Relaxed structures: Im-3m Ta(110) on P63mc AlN(11-20)

10 cells of Ta(110) on 3 of AlN(11-20), with [3-31] along [1-101]; the film is strained by +4.6% and −0.1% in the plane and −2.2% along its normal. The learned potential PET-MAD placed the film on the substrate, for up to three pairs of terminations. DFT then relaxed up to 6 Å on each side of the interface, with the rest of the substrate held and the rest of the film rigid, and the same atoms of each slab alone.

The interface (Al72N72Ta50), relaxed in r2SCAN+rVV10:
194
Lattice="4.9718 5.3721 0 -9.9436 5.3721 0 0 0 43.2" pbc="T T F"
N -4.349 4.478 7.573
N 0.623 4.478 7.573
N -6.837 6.269 7.572
N -1.865 6.269 7.572
N 3.107 6.269 7.572
N -4.349 9.85 7.573
Al -0.103 0.734 7.743
Al -7.559 4.64 7.74
Al -2.587 4.64 7.74
Al 2.385 4.64 7.74
Al -5.074 6.106 7.743
Al -0.103 6.106 7.743
Al -2.484 1.804 9.056
N 0.591 1.79 9.093
Al -4.971 3.568 9.055
N -1.895 3.582 9.091
Al 0.001 3.568 9.055
N 3.077 3.582 9.091
Al -7.456 7.176 9.056
N -4.381 7.162 9.093
Al -2.484 7.176 9.056
N 0.591 7.162 9.093
Al -4.971 8.94 9.055
N -1.895 8.954 9.091
N -4.394 4.468 10.648
N 0.577 4.468 10.648
N -6.881 6.277 10.648
N -1.909 6.277 10.648
N 3.063 6.277 10.648
N -4.394 9.84 10.648
Al -0.009 0.891 10.667
Al -7.466 4.482 10.666
Al -2.494 4.482 10.666
Al 2.478 4.482 10.666
Al -4.981 6.263 10.667
Al -0.009 6.263 10.667
Al -2.494 1.794 12.203
N 0.582 1.79 12.201
Al -4.98 3.579 12.202
N -1.904 3.582 12.2
Al -0.009 3.579 12.202
N 3.068 3.582 12.2
Al -7.466 7.166 12.203
N -4.39 7.162 12.201
Al -2.494 7.166 12.203
N 0.582 7.162 12.201
Al -4.98 8.951 12.202
N -1.904 8.954 12.2
Al -0.008 0.895 13.749
Al -7.466 4.477 13.749
N -4.392 4.477 13.749
Al -2.494 4.477 13.749
N 0.58 4.477 13.749
Al 2.478 4.477 13.749
N -6.878 6.267 13.749
Al -4.98 6.267 13.749
N -1.906 6.267 13.749
Al -0.008 6.267 13.749
N 3.066 6.267 13.749
N -4.392 9.849 13.749
Al -2.494 1.791 15.3
N 0.58 1.791 15.3
Al -4.98 3.581 15.3
N -1.906 3.581 15.3
Al -0.008 3.581 15.3
N 3.066 3.581 15.3
Al -7.466 7.163 15.3
N -4.392 7.163 15.3
Al -2.494 7.163 15.3
N 0.58 7.163 15.3
Al -4.98 8.954 15.3
N -1.906 8.954 15.3
Al -0.008 0.895 16.851
Al -7.466 4.477 16.851
N -4.392 4.477 16.851
Al -2.494 4.477 16.851
N 0.58 4.477 16.851
Al 2.478 4.477 16.851
N -6.878 6.267 16.851
Al -4.98 6.267 16.851
N -1.906 6.267 16.851
Al -0.008 6.267 16.851
N 3.066 6.267 16.851
N -4.392 9.849 16.851
Al -2.494 1.791 18.402
N 0.58 1.791 18.402
Al -4.98 3.581 18.402
N -1.906 3.581 18.402
Al -0.008 3.581 18.402
N 3.066 3.581 18.402
Al -7.466 7.163 18.402
N -4.392 7.163 18.402
Al -2.494 7.163 18.402
N 0.58 7.163 18.402
Al -4.98 8.954 18.402
N -1.906 8.954 18.402
Al -0.007 0.889 19.948
N -4.39 4.477 19.945
Al -2.493 4.478 19.949
N 0.582 4.479 19.949
N 3.069 6.258 19.934
Al -7.464 4.468 19.969
Al 2.48 4.467 19.957
N -6.874 6.257 19.952
Al -4.977 6.268 19.966
N -1.909 6.271 19.957
Al -0.009 6.269 19.966
N -4.389 9.842 19.953
Al -2.496 1.783 21.469
N 0.583 1.786 21.503
Al -4.99 3.583 21.482
N -1.903 3.571 21.496
Al -0.009 3.576 21.486
N 3.068 3.551 21.502
Al -7.467 7.136 21.503
N -4.399 7.15 21.547
Al -2.493 7.16 21.514
N 0.586 7.172 21.529
Al -4.978 8.94 21.494
N -1.906 8.947 21.538
N 3.085 6.181 22.943
Al -0.015 0.874 23.04
N -4.385 4.519 22.991
Al -2.497 4.486 23.035
N 0.585 4.493 23.016
N -1.851 6.25 23.031
N -4.355 9.838 23.033
Al 2.468 4.416 23.071
N -6.922 6.234 23.074
Al -5.022 6.29 23.137
Al 0.049 6.287 23.124
Al -7.427 4.424 23.16
Al -2.253 1.683 24.509
Al -4.773 3.606 24.527
Al -0.142 3.718 24.536
Al -4.997 8.95 24.516
N 0.327 1.843 24.631
N 3.067 3.463 24.578
N -2.005 3.581 24.591
Al -2.455 7.045 24.6
Al -7.692 7.099 24.575
N -4.356 7.137 24.71
N 0.746 7.125 24.741
N -1.804 8.865 24.728
Ta 1.259 5.637 26.565
Ta 4.255 5.611 26.617
Ta -4.604 5.663 26.592
Ta -2.904 2.975 26.662
Ta -1.711 5.405 26.697
Ta -0.883 8.105 26.692
Ta -6.633 8.312 26.68
Ta -3.738 8.269 26.747
Ta -7.547 5.485 26.819
Ta 0.424 2.77 26.876
Ta -1.703 1.541 28.886
Ta 2.256 4.24 28.914
Ta -5.649 6.884 28.939
Ta -2.694 6.872 28.948
Ta 0.274 6.855 28.923
Ta 1.334 1.506 28.997
Ta -6.664 4.18 28.969
Ta -3.73 4.199 28.965
Ta -0.745 4.211 28.957
Ta -4.711 9.604 28.95
Ta -2.695 2.866 31.204
Ta 0.288 2.866 31.204
Ta -7.666 5.552 31.204
Ta -4.683 5.552 31.204
Ta -1.7 5.552 31.204
Ta 1.283 5.552 31.204
Ta 4.266 5.552 31.204
Ta -6.672 8.238 31.204
Ta -3.689 8.238 31.204
Ta -0.706 8.238 31.204
Ta -1.695 1.526 33.523
Ta 1.288 1.526 33.523
Ta -6.667 4.212 33.523
Ta -3.684 4.212 33.523
Ta -0.701 4.212 33.523
Ta 2.282 4.212 33.523
Ta -5.672 6.898 33.523
Ta -2.689 6.898 33.523
Ta 0.294 6.898 33.523
Ta -4.678 9.584 33.523
Ta -2.683 2.871 35.674
Ta 0.3 2.871 35.674
Ta -7.655 5.557 35.674
Ta -4.672 5.557 35.674
Ta -1.688 5.557 35.674
Ta 1.295 5.557 35.674
Ta 4.278 5.557 35.674
Ta -6.66 8.243 35.674
Ta -3.677 8.243 35.674
Ta -0.694 8.243 35.674

The strained slab of Im-3m Ta(110) alone (Ta50), relaxed in r2SCAN+rVV10:
50
Lattice="4.9718 5.3721 0 -9.9436 5.3721 0 0 0 22.4" pbc="T T F"
Ta -2.691 2.699 6.753
Ta 0.292 2.699 6.752
Ta -7.663 5.384 6.752
Ta -4.68 5.385 6.752
Ta -1.696 5.385 6.752
Ta 1.287 5.385 6.752
Ta 4.269 5.385 6.752
Ta -6.668 8.071 6.752
Ta -3.685 8.071 6.752
Ta -0.703 8.072 6.752
Ta -1.697 1.356 8.925
Ta -6.669 4.042 8.925
Ta -3.685 4.042 8.925
Ta -0.702 4.042 8.925
Ta 2.281 4.042 8.925
Ta -8.657 6.728 8.924
Ta -5.674 6.728 8.925
Ta -2.691 6.728 8.925
Ta 0.292 6.728 8.924
Ta -4.68 9.414 8.924
Ta -2.69 2.699 11.2
Ta 0.293 2.699 11.2
Ta -7.662 5.385 11.2
Ta -4.679 5.385 11.2
Ta -1.696 5.385 11.2
Ta 1.287 5.385 11.2
Ta 4.27 5.385 11.2
Ta -6.668 8.071 11.2
Ta -3.685 8.071 11.2
Ta -0.702 8.071 11.2
Ta -1.691 1.359 13.519
Ta -6.662 4.045 13.519
Ta -3.679 4.045 13.519
Ta -0.696 4.045 13.519
Ta 2.287 4.045 13.519
Ta -8.651 6.731 13.519
Ta -5.668 6.731 13.519
Ta -2.685 6.731 13.519
Ta 0.298 6.731 13.519
Ta -4.674 9.417 13.519
Ta -2.679 2.705 15.67
Ta 0.304 2.705 15.67
Ta -7.65 5.391 15.67
Ta -4.667 5.391 15.67
Ta -1.684 5.391 15.67
Ta 1.299 5.391 15.67
Ta 4.282 5.391 15.67
Ta -6.656 8.077 15.67
Ta -3.673 8.077 15.67
Ta -0.69 8.077 15.67
